Relaxed surfaces of V2GaC (P63/mmc)

Miller indices refer to the conventional cell with roughly a = 2.9 Å, c = 12.8 Å. A slab's termination, or an adsorbate's site, needn't be the most stable one. Unless it was free, the lattice is the bulk crystal's, which may come from another functional.

A (10-10) slab (6 C, 6 Ga and 12 V atoms), relaxed in RPBE:
24
Lattice="2.9542 0 0 0 12.9677 0 0 0 23.0881" pbc="T T F"
Ga 1.477 3.242 7.383
V 0 1.196 8.36
V 0 5.288 8.36
C 1.477 6.52 8.88
C 1.477 12.932 8.88
V 0 7.509 9.835
V 0 11.942 9.835
Ga 0 3.242 10.029
Ga 1.477 9.726 10.504
V 1.477 1.101 10.717
V 1.477 5.383 10.717
C 0 0 11.544
C 0 6.484 11.544
V 1.477 7.585 12.371
V 1.477 11.867 12.371
Ga 1.477 3.242 12.584
Ga 0 9.726 13.059
V 0 1.026 13.254
V 0 5.458 13.254
C 1.477 0.036 14.208
C 1.477 6.448 14.208
V 0 7.68 14.728
V 0 11.772 14.728
Ga 1.477 9.726 15.705

A (10-10) slab with CO added as an adsorbate (13 C, 12 Ga, 1 O and 24 V atoms), relaxed in RPBE with the first 32 atoms held:
50
Lattice="5.9084 0 0 0 12.9677 0 0 0 23.0881" pbc="T T F"
Ga 1.477 3.242 6.133
Ga 4.431 3.242 6.133
V 0 1.196 7.11
V 2.954 1.196 7.11
V 0 5.288 7.11
V 2.954 5.288 7.11
C 1.477 6.52 7.63
C 4.431 6.52 7.63
C 1.477 12.932 7.63
C 4.431 12.932 7.63
V 0 7.509 8.585
V 2.954 7.509 8.585
V 0 11.942 8.585
V 2.954 11.942 8.585
Ga 0 3.242 8.779
Ga 2.954 3.242 8.779
Ga 1.477 9.726 9.254
Ga 4.431 9.726 9.254
V 1.477 1.101 9.467
V 4.431 1.101 9.467
V 1.477 5.383 9.467
V 4.431 5.383 9.467
C 0 0 10.294
C 2.954 0 10.294
C 0 6.484 10.294
C 2.954 6.484 10.294
V 1.477 7.585 11.121
V 4.431 7.585 11.121
V 1.477 11.867 11.121
V 4.431 11.867 11.121
Ga 1.477 3.242 11.334
Ga 4.431 3.242 11.334
Ga 0 9.693 11.847
Ga 2.954 9.725 11.8
V 0 1.033 11.998
V 2.954 1.029 11.998
V 0 5.467 12.014
V 2.954 5.455 12.003
C 1.477 6.444 12.949
C 4.432 6.444 12.949
C 1.477 0.045 12.952
C 4.431 0.045 12.952
V 2.955 7.672 13.466
V 0 11.785 13.472
V 2.954 11.782 13.478
V 0.001 7.652 13.605
Ga 1.476 9.753 14.434
Ga 4.433 9.752 14.433
C 0.007 7.247 15.562
O 0.012 6.967 16.691

A (10-10) slab with CO added as an adsorbate (13 C, 12 Ga, 1 O and 24 V atoms), relaxed in RPBE with the first 32 atoms held:
50
Lattice="5.9084 0 0 0 12.9677 0 0 0 23.0881" pbc="T T F"
Ga 1.477 3.242 6.133
Ga 4.431 3.242 6.133
V 0 1.196 7.11
V 2.954 1.196 7.11
V 0 5.288 7.11
V 2.954 5.288 7.11
C 1.477 6.52 7.63
C 4.431 6.52 7.63
C 1.477 12.932 7.63
C 4.431 12.932 7.63
V 0 7.509 8.585
V 2.954 7.509 8.585
V 0 11.942 8.585
V 2.954 11.942 8.585
Ga 0 3.242 8.779
Ga 2.954 3.242 8.779
Ga 1.477 9.726 9.254
Ga 4.431 9.726 9.254
V 1.477 1.101 9.467
V 4.431 1.101 9.467
V 1.477 5.383 9.467
V 4.431 5.383 9.467
C 0 0 10.294
C 2.954 0 10.294
C 0 6.484 10.294
C 2.954 6.484 10.294
V 1.477 7.585 11.121
V 4.431 7.585 11.121
V 1.477 11.867 11.121
V 4.431 11.867 11.121
Ga 1.477 3.242 11.334
Ga 4.431 3.242 11.334
Ga 0.012 9.758 11.848
Ga 2.96 9.761 11.85
V 2.966 1.027 12.001
V 5.889 1.023 12.004
V 2.947 5.448 11.992
V 5.907 5.443 11.991
C 1.48 0.076 12.868
C 4.421 6.418 12.946
C 4.436 0.031 12.968
C 1.472 6.427 12.951
V 5.886 7.641 13.463
V 2.955 7.656 13.479
V 0.065 11.811 13.628
V 2.927 11.846 13.604
Ga 1.424 9.601 14.415
Ga 4.432 9.717 14.431
C 1.278 12.087 15.117
O 2.286 12.416 15.72
